Relaxed structures from a DFT study of Sb on Si's site at the intrinsic stacking fault on (111) in Si (Fd-3m)

They can include metastable forms, forms that only their symmetry keeps from distorting, and reference structures, such as a clean host or a free molecule. Many lattices were held, and may come from another functional. Learned potentials proposed many of the starting structures, and made any amorphous part.

A periodic cell with the fault and a point defect at one site (1 Sb and 191 Si atoms, charge +1), relaxed in r2SCAN:
192
Lattice="11.54 -6.6626 0 0 13.3252 0 0 0 25.1684" pbc="T T T"
Si 5.767 -3.33 2.325
Si 9.616 -3.331 2.328
Si 0 0 2.33
Si 3.848 0 2.328
Si 7.693 0 2.331
Si 1.924 3.332 2.328
Si 5.773 3.333 2.326
Si 9.616 3.33 2.328
Si 0 6.658 2.326
Si 3.847 6.662 2.331
Si 7.693 6.662 2.328
Si 1.924 9.993 2.328
Si 7.69 -4.44 3.103
Si 1.924 -1.111 3.109
Si 5.77 -1.111 3.112
Si 9.617 -1.111 3.112
Si 0 2.221 3.109
Si 3.851 2.223 3.103
Si 7.694 2.221 3.112
Si 1.924 5.552 3.112
Si 5.77 5.552 3.112
Si 9.616 5.551 3.109
Si 0 8.879 3.103
Si 3.847 8.883 3.112
Si 7.683 -4.436 5.454
Si 1.927 -1.113 5.463
Si 5.77 -1.11 5.466
Si 9.616 -1.112 5.466
Si 0 2.224 5.463
Si 3.857 2.227 5.454
Si 7.695 2.22 5.466
Si 9.613 5.55 5.463
Si 1.924 5.551 5.466
Si 5.77 5.553 5.466
Si 0 8.871 5.454
Si 3.845 8.883 5.466
Si 9.606 -5.546 6.225
Si 3.848 -2.222 6.249
Si 7.692 -2.22 6.248
Si 1.934 1.116 6.225
Si 5.772 1.111 6.248
Si 9.617 1.108 6.248
Si 0 4.443 6.249
Si 3.848 4.443 6.248
Si 7.692 4.441 6.249
Si 1.924 7.771 6.248
Si 5.769 7.774 6.248
Si 0 11.092 6.225
Si 9.581 -5.532 8.574
Si 3.851 -2.224 8.603
Si 7.689 -2.219 8.602
Si 1.959 1.13 8.575
Si 5.774 1.113 8.602
Si 9.617 1.105 8.602
Si 0 4.446 8.603
Si 3.851 4.443 8.602
Si 7.689 4.439 8.603
Si 1.923 7.768 8.602
Si 5.766 7.776 8.602
Si 0 11.063 8.575
Si 0 0 9.189
Si 5.771 -3.332 9.399
Si 9.615 -3.322 9.392
Si 3.856 -0.004 9.392
Si 7.694 0 9.395
Si 1.925 3.34 9.392
Si 5.769 3.331 9.399
Si 9.61 3.325 9.392
Si 0 6.663 9.399
Si 3.847 6.662 9.395
Si 7.685 6.659 9.392
Si 1.931 9.988 9.392
Si 5.768 -3.33 11.77
Si 9.601 -3.285 11.763
Sb 0 0 11.762
Si 3.895 -0.01 11.763
Si 7.694 0 11.766
Si 5.773 3.333 11.77
Si 9.585 3.294 11.763
Si 1.94 3.377 11.763
Si 0 6.66 11.77
Si 3.847 6.662 11.766
Si 7.646 6.653 11.763
Si 1.956 9.957 11.763
Si 9.453 -5.458 12.631
Si 3.85 -2.223 12.58
Si 7.675 -2.205 12.575
Si 5.794 1.118 12.575
Si 9.612 1.086 12.575
Si 2.088 1.205 12.632
Si 0 4.444 12.58
Si 7.691 4.44 12.58
Si 3.865 4.458 12.575
Si 1.928 7.749 12.575
Si 5.747 7.78 12.574
Si 0 10.914 12.632
Si 7.69 -2.217 14.947
Si 5.776 1.112 14.947
Si 9.616 1.104 14.947
Si 3.852 4.445 14.947
Si 1.925 7.767 14.947
Si 5.765 7.774 14.947
Si 9.598 -5.542 14.986
Si 3.848 -2.221 14.951
Si 1.944 1.121 14.987
Si 0.001 4.442 14.951
Si 7.694 4.441 14.951
Si 0.001 11.082 14.986
Si 5.771 -3.332 15.738
Si 9.614 -3.316 15.749
Si 0.001 0 15.72
Si 3.863 -0.005 15.749
Si 7.694 0 15.74
Si 1.928 3.346 15.749
Si 5.771 3.331 15.738
Si 9.606 3.32 15.749
Si 0.001 6.663 15.738
Si 3.847 6.663 15.74
Si 7.679 6.658 15.749
Si 1.936 9.983 15.749
Si 5.771 -3.332 18.091
Si 9.616 -3.327 18.099
Si 0.001 0 18.081
Si 3.853 -0.001 18.099
Si 7.694 0 18.093
Si 1.926 3.336 18.099
Si 5.771 3.331 18.091
Si 9.614 3.327 18.099
Si 0.001 6.662 18.092
Si 3.847 6.662 18.093
Si 7.689 6.661 18.099
Si 1.928 9.99 18.099
Si 7.693 -4.441 18.875
Si 1.925 -1.111 18.869
Si 5.774 -1.113 18.877
Si 9.618 -1.107 18.877
Si 0.001 2.221 18.869
Si 3.849 2.221 18.875
Si 7.691 2.219 18.877
Si 5.767 5.55 18.877
Si 1.924 5.556 18.877
Si 9.617 5.552 18.869
Si 0.001 8.882 18.875
Si 3.851 8.881 18.877
Si 7.694 -4.442 21.229
Si 1.922 -1.11 21.224
Si 5.772 -1.111 21.23
Si 9.617 -1.109 21.23
Si 0.001 2.218 21.224
Si 3.848 2.221 21.229
Si 7.693 2.22 21.23
Si 1.924 5.553 21.23
Si 5.769 5.551 21.23
Si 9.619 5.553 21.224
Si 0.001 8.883 21.229
Si 3.848 8.882 21.23
Si 9.618 -5.553 22.008
Si 3.846 -2.22 22.006
Si 7.695 -2.221 22.011
Si 1.924 1.11 22.008
Si 5.77 1.11 22.011
Si 9.617 1.111 22.011
Si 0.001 4.44 22.006
Si 3.847 4.442 22.011
Si 7.695 4.442 22.006
Si 1.924 7.773 22.011
Si 5.771 7.772 22.011
Si 0.001 11.104 22.008
Si 9.617 -5.553 24.362
Si 3.845 -2.22 24.359
Si 7.694 -2.221 24.364
Si 1.923 1.11 24.363
Si 5.77 1.11 24.364
Si 9.617 1.11 24.364
Si 0 4.44 24.359
Si 3.847 4.441 24.364
Si 7.695 4.442 24.359
Si 1.924 7.773 24.364
Si 5.77 7.773 24.364
Si 0 11.104 24.363
Si 5.768 -3.33 25.141
Si 9.618 -3.332 25.143
Si 0.001 0 25.144
Si 3.847 -0.001 25.143
Si 7.694 0 25.145
Si 1.924 3.331 25.143
Si 5.773 3.332 25.141
Si 9.617 3.331 25.143
Si 0.001 6.66 25.141
Si 3.847 6.662 25.145
Si 7.694 6.662 25.143
Si 1.924 9.994 25.143

A periodic cell with the fault and a point defect at one site (1 Sb and 191 Si atoms, charge +1), relaxed in r2SCAN:
192
Lattice="11.54 -6.6626 0 0 13.3252 0 0 0 25.1684" pbc="T T T"
Si 5.765 -3.329 2.32
Si 9.616 -3.33 2.326
Si 0 0 2.329
Si 3.848 0 2.325
Si 7.694 0 2.327
Si 1.924 3.332 2.325
Si 5.776 3.334 2.32
Si 9.616 3.33 2.325
Si 0 6.656 2.32
Si 3.847 6.662 2.327
Si 7.692 6.662 2.326
Si 1.924 9.993 2.325
Si 7.688 -4.438 3.096
Si 1.924 -1.111 3.108
Si 5.77 -1.11 3.109
Si 9.617 -1.111 3.109
Si 0.001 2.222 3.108
Si 3.853 2.224 3.095
Si 7.694 2.22 3.109
Si 1.924 5.552 3.109
Si 5.771 5.552 3.109
Si 9.617 5.552 3.109
Si 0.001 8.876 3.095
Si 3.847 8.883 3.109
Si 7.675 -4.432 5.446
Si 3.865 2.231 5.445
Si 0 8.863 5.445
Si 1.933 -1.116 5.464
Si 5.772 -1.11 5.463
Si 9.614 -1.11 5.464
Si 0 2.233 5.465
Si 7.694 2.218 5.463
Si 9.607 5.546 5.465
Si 1.926 5.553 5.463
Si 5.769 5.553 5.464
Si 3.847 8.881 5.464
Si 9.602 -5.543 6.208
Si 3.854 -2.225 6.25
Si 1.939 1.119 6.207
Si 5.773 1.109 6.25
Si 0.001 4.45 6.25
Si 0 11.086 6.207
Si 7.693 -2.219 6.25
Si 9.615 1.109 6.25
Si 3.848 4.444 6.25
Si 7.687 4.437 6.25
Si 1.926 7.771 6.25
Si 5.768 7.772 6.25
Si 9.451 -5.456 8.545
Si 2.088 1.206 8.544
Si 0 10.914 8.544
Si 3.85 -2.223 8.602
Si 7.674 -2.206 8.604
Si 5.793 1.118 8.604
Si 9.612 1.086 8.604
Si 0 4.446 8.602
Si 7.69 4.439 8.602
Si 3.866 4.457 8.604
Si 1.928 7.749 8.604
Si 5.747 7.781 8.604
Si 5.768 -3.331 9.407
Si 9.601 -3.285 9.412
Sb -0.001 0 9.406
Si 3.894 -0.009 9.411
Si 7.694 0 9.406
Si 5.772 3.331 9.406
Si 9.585 3.294 9.412
Si 1.94 3.377 9.411
Si 0 6.661 9.406
Si 3.847 6.662 9.406
Si 7.646 6.653 9.412
Si 1.955 9.957 9.412
Si 5.772 -3.333 11.778
Si 9.616 -3.322 11.783
Si 3.854 -0.004 11.782
Si 7.694 -0.001 11.777
Si 1.925 3.341 11.782
Si 5.769 3.329 11.778
Si 9.61 3.326 11.783
Si 0.001 6.665 11.778
Si 3.847 6.662 11.777
Si 7.685 6.658 11.783
Si 1.93 9.989 11.783
Si 0 0.001 11.976
Si 9.582 -5.532 12.601
Si 3.851 -2.224 12.576
Si 7.689 -2.218 12.576
Si 1.957 1.13 12.601
Si 5.774 1.111 12.575
Si 9.616 1.105 12.575
Si 0 4.447 12.576
Si 3.851 4.444 12.575
Si 7.689 4.439 12.577
Si 1.925 7.769 12.576
Si 5.766 7.774 12.576
Si 0 11.066 12.601
Si 3.847 -2.221 14.949
Si 7.691 -2.22 14.947
Si 5.773 1.111 14.947
Si 9.617 1.108 14.947
Si 0 4.442 14.948
Si 3.85 4.443 14.947
Si 7.694 4.442 14.949
Si 1.924 7.771 14.947
Si 5.768 7.774 14.948
Si 9.606 -5.546 14.97
Si 1.934 1.117 14.97
Si 0 11.092 14.97
Si 5.77 -3.331 15.736
Si 9.616 -3.323 15.742
Si 0 0 15.733
Si 3.855 -0.002 15.741
Si 7.694 0 15.735
Si 1.926 3.34 15.741
Si 5.771 3.331 15.735
Si 9.611 3.326 15.741
Si 0.001 6.663 15.735
Si 3.847 6.663 15.735
Si 7.686 6.66 15.742
Si 1.93 9.988 15.741
Si 5.77 -3.331 18.089
Si 9.616 -3.329 18.093
Si 0 0 18.087
Si 3.85 -0.001 18.092
Si 7.694 0 18.088
Si 1.924 3.334 18.092
Si 5.77 3.331 18.088
Si 9.615 3.329 18.093
Si 0 6.662 18.088
Si 3.847 6.663 18.088
Si 7.691 6.662 18.093
Si 1.926 9.992 18.093
Si 7.693 -4.441 18.871
Si 1.924 -1.111 18.868
Si 5.773 -1.111 18.872
Si 9.617 -1.108 18.872
Si 0.001 2.221 18.868
Si 3.848 2.221 18.87
Si 7.692 2.219 18.872
Si 1.924 5.554 18.872
Si 5.768 5.551 18.872
Si 9.617 5.552 18.868
Si 0 8.883 18.87
Si 3.849 8.882 18.872
Si 7.694 -4.442 21.225
Si 1.923 -1.11 21.222
Si 5.772 -1.111 21.225
Si 9.617 -1.109 21.225
Si 0.001 2.22 21.222
Si 3.847 2.221 21.224
Si 7.693 2.22 21.225
Si 1.924 5.553 21.225
Si 5.769 5.552 21.225
Si 9.618 5.552 21.222
Si 0 8.883 21.225
Si 3.848 8.883 21.225
Si 9.618 -5.553 22.005
Si 3.847 -2.22 22.003
Si 7.695 -2.221 22.007
Si 1.924 1.11 22.005
Si 5.77 1.11 22.006
Si 9.617 1.111 22.006
Si 0.001 4.441 22.003
Si 3.846 4.442 22.006
Si 7.695 4.442 22.003
Si 1.924 7.774 22.006
Si 5.771 7.772 22.007
Si 0.001 11.105 22.005
Si 9.617 -5.553 24.359
Si 3.846 -2.221 24.356
Si 7.694 -2.221 24.36
Si 1.924 1.11 24.359
Si 5.77 1.11 24.36
Si 9.617 1.111 24.36
Si 0 4.44 24.355
Si 3.847 4.442 24.36
Si 7.695 4.442 24.356
Si 1.924 7.773 24.36
Si 5.771 7.772 24.361
Si 0 11.104 24.359
Si 5.768 -3.33 25.137
Si 9.619 -3.332 25.14
Si 0.001 0 25.142
Si 3.847 -0.001 25.14
Si 7.694 0 25.141
Si 1.923 3.331 25.14
Si 5.773 3.332 25.136
Si 9.617 3.332 25.14
Si 0.001 6.66 25.136
Si 3.847 6.663 25.141
Si 7.695 6.662 25.14
Si 1.924 9.995 25.14

A periodic cell with the fault and a point defect at one site (1 Sb and 191 Si atoms, charge +1), relaxed in r2SCAN:
192
Lattice="11.54 -6.6626 0 0 13.3252 0 0 0 25.1684" pbc="T T T"
Si 5.769 -3.332 2.326
Si 9.606 -3.325 2.312
Si 3.85 -0.002 2.324
Si 7.694 0.001 2.325
Si 1.923 3.335 2.324
Si 5.781 3.338 2.312
Si 9.617 3.331 2.325
Si -0.001 6.663 2.325
Si 3.848 6.662 2.326
Si 7.693 6.664 2.325
Si 11.536 6.661 2.324
Si 1.924 9.981 2.312
Si 7.693 -4.441 3.109
Si 11.528 -4.435 3.084
Si 5.773 -1.112 3.109
Si 9.616 -1.109 3.109
Si 3.859 2.228 3.084
Si 7.694 2.221 3.109
Si 1.923 5.555 3.109
Si 5.771 5.553 3.109
Si 9.614 5.551 3.109
Si 0 8.883 3.109
Si 3.847 8.883 3.109
Si 1.923 12.201 3.084
Si 11.505 -4.421 5.435
Si 3.882 2.241 5.434
Si 1.923 12.174 5.435
Si 7.691 -4.441 5.464
Si 5.777 -1.114 5.464
Si 9.615 -1.108 5.464
Si 7.695 2.222 5.464
Si 9.61 5.548 5.464
Si 1.923 5.56 5.464
Si 5.772 5.554 5.464
Si 0 8.881 5.464
Si 3.847 8.881 5.464
Si 1.924 1.11 6.047
Si 3.857 -2.224 6.25
Si 5.777 1.103 6.25
Si 11.53 4.439 6.249
Si 0.003 4.452 6.25
Si 3.844 4.452 6.25
Si 9.609 7.766 6.249
Si 7.698 -2.223 6.256
Si 9.617 1.111 6.252
Si 7.689 4.44 6.256
Si 1.924 7.778 6.256
Si 5.77 7.773 6.252
Si 7.694 -2.221 8.61
Si 11.507 -2.186 8.604
Sb 1.923 1.11 8.605
Si 5.817 1.121 8.604
Si 9.617 1.111 8.605
Si 7.692 4.441 8.61
Si 11.527 4.396 8.604
Si 3.88 4.477 8.604
Si 1.924 7.774 8.61
Si 5.771 7.773 8.605
Si 9.57 7.785 8.604
Si 3.86 11.058 8.604
Si 9.612 -3.328 9.416
Si 7.717 -0.006 9.409
Si 11.535 0.023 9.409
Si 5.774 3.334 9.417
Si 9.6 3.316 9.41
Si 3.853 6.686 9.41
Si 7.672 6.656 9.41
Si 1.923 9.989 9.416
Si 5.788 9.978 9.409
Si 4.01 -0.094 9.47
Si 1.924 3.519 9.47
Si 11.377 6.569 9.47
Si 9.615 -3.33 11.787
Si 3.867 -0.012 11.823
Si 7.698 -0.001 11.781
Si 11.539 0.005 11.781
Si 5.772 3.332 11.787
Si 9.614 3.329 11.781
Si 1.923 3.354 11.824
Si 3.848 6.667 11.782
Si 7.689 6.662 11.782
Si 11.521 6.652 11.824
Si 1.924 9.992 11.787
Si 5.774 9.99 11.781
Si 7.692 -2.219 12.576
Si 11.528 -2.21 12.589
Si 1.924 1.11 12.558
Si 5.785 1.116 12.589
Si 9.616 1.111 12.577
Si 7.695 4.443 12.577
Si 11.538 4.426 12.589
Si 3.859 4.452 12.589
Si 1.924 7.771 12.577
Si 5.77 7.773 12.578
Si 9.602 7.779 12.589
Si 3.85 11.088 12.589
Si 7.693 -2.22 14.948
Si 1.924 1.111 14.938
Si 9.617 1.111 14.948
Si 7.695 4.443 14.948
Si 1.924 7.772 14.948
Si 5.77 7.773 14.948
Si 9.612 -5.549 14.957
Si 11.536 -2.217 14.957
Si 5.775 1.113 14.957
Si 3.852 4.445 14.957
Si 0 11.099 14.957
Si 3.848 11.099 14.957
Si 5.773 -3.333 15.738
Si 9.614 -3.329 15.74
Si 0 0 15.73
Si 3.848 0 15.73
Si 7.697 -0.001 15.738
Si 1.924 3.332 15.73
Si 5.774 3.334 15.74
Si 9.615 3.33 15.738
Si 0 6.666 15.737
Si 3.848 6.666 15.738
Si 7.691 6.662 15.738
Si 1.924 9.99 15.74
Si 5.771 -3.332 18.089
Si 9.617 -3.331 18.091
Si 0.002 0.001 18.084
Si 3.846 0.001 18.084
Si 7.695 0 18.089
Si 1.924 3.33 18.084
Si 5.771 3.332 18.092
Si 9.616 3.331 18.089
Si 0 6.664 18.089
Si 3.847 6.664 18.089
Si 7.693 6.662 18.089
Si 1.924 9.993 18.092
Si 7.694 -4.442 18.87
Si 1.924 -1.109 18.868
Si 5.769 -1.11 18.865
Si 9.618 -1.11 18.87
Si 0.001 2.221 18.868
Si 3.847 2.221 18.868
Si 7.694 2.22 18.87
Si 1.924 5.551 18.865
Si 5.77 5.553 18.871
Si 9.619 5.553 18.865
Si 0 8.884 18.87
Si 3.848 8.884 18.871
Si 7.693 -4.442 21.223
Si 1.923 -1.109 21.222
Si 5.769 -1.109 21.219
Si 9.617 -1.11 21.223
Si 0.001 2.221 21.222
Si 3.846 2.221 21.223
Si 7.693 2.22 21.224
Si 1.923 5.551 21.219
Si 5.77 5.553 21.224
Si 9.618 5.553 21.218
Si 0 8.884 21.223
Si 3.847 8.884 21.224
Si 9.617 -5.552 22.003
Si 3.847 -2.22 22.003
Si 7.692 -2.22 22
Si 1.924 1.111 22.006
Si 5.77 1.11 22.003
Si 9.617 1.111 22.005
Si 0.001 4.442 22.003
Si 3.846 4.442 22.003
Si 7.695 4.443 22
Si 1.924 7.771 22
Si 5.77 7.773 22.005
Si 0 11.105 22.003
Si 9.616 -5.552 24.356
Si 3.847 -2.221 24.356
Si 7.69 -2.219 24.353
Si 1.923 1.111 24.36
Si 5.771 1.11 24.357
Si 9.617 1.111 24.358
Si 0 4.443 24.356
Si 3.847 4.443 24.356
Si 7.697 4.444 24.352
Si 1.923 7.769 24.353
Si 5.77 7.773 24.359
Si -0.001 11.104 24.356
Si 5.77 -3.331 25.14
Si 9.613 -3.329 25.129
Si 3.848 0 25.139
Si 7.693 0 25.139
Si 1.923 3.333 25.138
Si 5.774 3.334 25.13
Si 9.617 3.332 25.139
Si 0 6.663 25.139
Si 3.847 6.663 25.14
Si 7.693 6.663 25.139
Si 11.539 6.662 25.138
Si 1.923 9.99 25.13

A periodic cell with the fault and a point defect at one site (1 Sb and 191 Si atoms, charge +1), relaxed in r2SCAN:
192
Lattice="11.54 -6.6626 0 0 13.3252 0 0 0 25.1684" pbc="T T T"
Si 9.599 -3.321 2.304
Si 3.857 -0.005 2.323
Si 7.695 0.002 2.323
Si 11.537 0.001 2.323
Si 1.923 3.343 2.322
Si 5.788 3.342 2.304
Si 9.617 3.329 2.323
Si 3.849 6.664 2.323
Si 7.691 6.664 2.323
Si 11.53 6.656 2.323
Si 1.923 9.973 2.304
Si 5.77 9.992 2.323
Si 11.525 -4.433 3.065
Si 5.777 -1.114 3.109
Si 9.616 -1.108 3.11
Si 3.862 2.23 3.065
Si 7.695 2.22 3.11
Si 11.538 2.219 3.11
Si 9.61 5.548 3.11
Si 1.923 5.561 3.109
Si 5.77 5.555 3.11
Si 3.849 8.883 3.11
Si 7.691 8.883 3.11
Si 1.923 12.197 3.066
Si 11.376 -4.347 5.403
Si 4.011 2.316 5.403
Si 1.924 12.026 5.403
Si 5.774 -1.112 5.463
Si 9.599 -1.095 5.466
Si 7.715 2.229 5.466
Si 11.536 2.198 5.466
Si 9.613 5.55 5.463
Si 1.923 5.557 5.463
Si 5.788 5.568 5.466
Si 3.851 8.861 5.466
Si 7.671 8.892 5.466
Si 7.692 -2.22 6.264
Si 11.526 -2.175 6.268
Sb 1.923 1.111 6.26
Si 5.817 1.101 6.268
Si 9.617 1.111 6.263
Si 7.694 4.443 6.263
Si 11.509 4.407 6.268
Si 3.861 4.487 6.268
Si 1.924 7.772 6.263
Si 5.771 7.774 6.264
Si 9.57 7.763 6.268
Si 3.879 11.069 6.268
Si 9.609 -5.545 8.622
Si 7.691 -2.219 8.617
Si 11.53 -2.218 8.622
Si 5.777 1.118 8.622
Si 9.617 1.111 8.616
Si 3.857 4.445 8.622
Si 7.697 4.444 8.617
Si 1.923 7.77 8.617
Si 5.77 7.774 8.616
Si 0.003 11.095 8.622
Si 3.845 11.095 8.622
Si 1.923 1.111 8.816
Si 5.773 -3.333 9.411
Si 9.611 -3.328 9.414
Si 3.881 -0.02 9.439
Si 7.697 0 9.411
Si 5.776 3.335 9.414
Si 9.615 3.329 9.41
Si 1.924 3.372 9.439
Si 11.506 6.643 9.439
Si -0.001 6.666 9.411
Si 3.848 6.667 9.411
Si 7.691 6.662 9.411
Si 1.924 9.987 9.414
Si 5.773 -3.332 11.783
Si 9.618 -3.331 11.785
Si 3.858 -0.005 11.806
Si 7.696 -0.001 11.782
Si 1.924 3.344 11.806
Si 5.77 3.332 11.786
Si 9.615 3.331 11.782
Si 0.001 6.666 11.782
Si 3.847 6.666 11.782
Si 7.692 6.662 11.782
Si 11.53 6.657 11.806
Si 1.924 9.995 11.786
Si 7.694 -2.22 12.575
Si 11.535 -2.214 12.581
Si 1.924 1.111 12.572
Si 5.779 1.113 12.581
Si 9.617 1.111 12.573
Si 3.853 4.449 12.581
Si 7.694 4.442 12.575
Si 11.538 4.434 12.581
Si 1.924 7.774 12.575
Si 5.771 7.774 12.573
Si 9.609 7.776 12.581
Si 3.85 11.097 12.581
Si 7.693 -2.22 14.946
Si 1.924 1.111 14.944
Si 9.617 1.111 14.944
Si 7.694 4.443 14.946
Si 1.924 7.774 14.946
Si 5.77 7.774 14.945
Si 9.614 -5.55 14.951
Si 11.538 -2.218 14.951
Si 5.773 1.112 14.95
Si 3.85 4.444 14.95
Si 0 11.102 14.951
Si 3.847 11.102 14.951
Si 5.772 -3.332 15.733
Si 9.616 -3.329 15.735
Si 0 0.001 15.73
Si 3.848 0.001 15.729
Si 7.696 0 15.732
Si 1.924 3.333 15.729
Si 5.772 3.333 15.735
Si 9.616 3.331 15.733
Si 0 6.666 15.733
Si 3.848 6.665 15.733
Si 7.692 6.663 15.733
Si 1.924 9.993 15.735
Si 5.771 -3.332 18.085
Si 9.616 -3.331 18.087
Si 0 0.001 18.082
Si 3.846 0.001 18.082
Si 7.694 0 18.085
Si 1.923 3.331 18.082
Si 5.77 3.332 18.087
Si 9.616 3.331 18.085
Si 0 6.664 18.085
Si 3.847 6.664 18.085
Si 7.692 6.663 18.085
Si 1.923 9.994 18.087
Si 7.693 -4.442 18.867
Si 1.923 -1.109 18.864
Si 5.769 -1.109 18.862
Si 9.617 -1.11 18.866
Si 0.001 2.221 18.864
Si 3.846 2.221 18.864
Si 7.693 2.221 18.866
Si 1.923 5.552 18.862
Si 5.769 5.553 18.866
Si 9.617 5.553 18.862
Si -0.001 8.885 18.866
Si 3.847 8.884 18.867
Si 7.693 -4.442 21.22
Si 1.923 -1.11 21.218
Si 5.769 -1.11 21.215
Si 9.617 -1.11 21.22
Si 0 2.221 21.218
Si 3.846 2.221 21.218
Si 7.693 2.221 21.22
Si 1.923 5.551 21.215
Si 5.77 5.553 21.22
Si 9.618 5.553 21.215
Si -0.001 8.884 21.22
Si 3.847 8.884 21.22
Si 9.617 -5.552 21.999
Si 3.847 -2.22 21.999
Si 7.691 -2.219 21.996
Si 1.923 1.111 22.001
Si 5.769 1.11 21.999
Si 9.616 1.111 22.002
Si 0.001 4.442 21.999
Si 3.846 4.442 21.999
Si 7.696 4.443 21.996
Si 1.923 7.77 21.996
Si 5.77 7.773 22.002
Si 0 11.105 21.999
Si 7.688 -2.218 24.348
Si 7.699 4.445 24.348
Si 1.923 7.767 24.348
Si 3.847 -2.222 24.353
Si 11.539 -2.22 24.353
Si 1.923 1.11 24.356
Si 5.771 1.111 24.353
Si 9.616 1.11 24.355
Si 3.847 4.443 24.353
Si 5.77 7.773 24.356
Si 9.615 7.773 24.353
Si -0.001 11.103 24.353
Si 5.769 -3.331 25.137
Si 9.61 -3.328 25.123
Si -0.001 0 25.135
Si 3.847 0 25.135
Si 7.693 0.001 25.137
Si 1.923 3.332 25.135
Si 5.776 3.335 25.123
Si 9.617 3.331 25.137
Si 0 6.662 25.137
Si 3.847 6.662 25.137
Si 7.693 6.663 25.137
Si 1.923 9.986 25.123
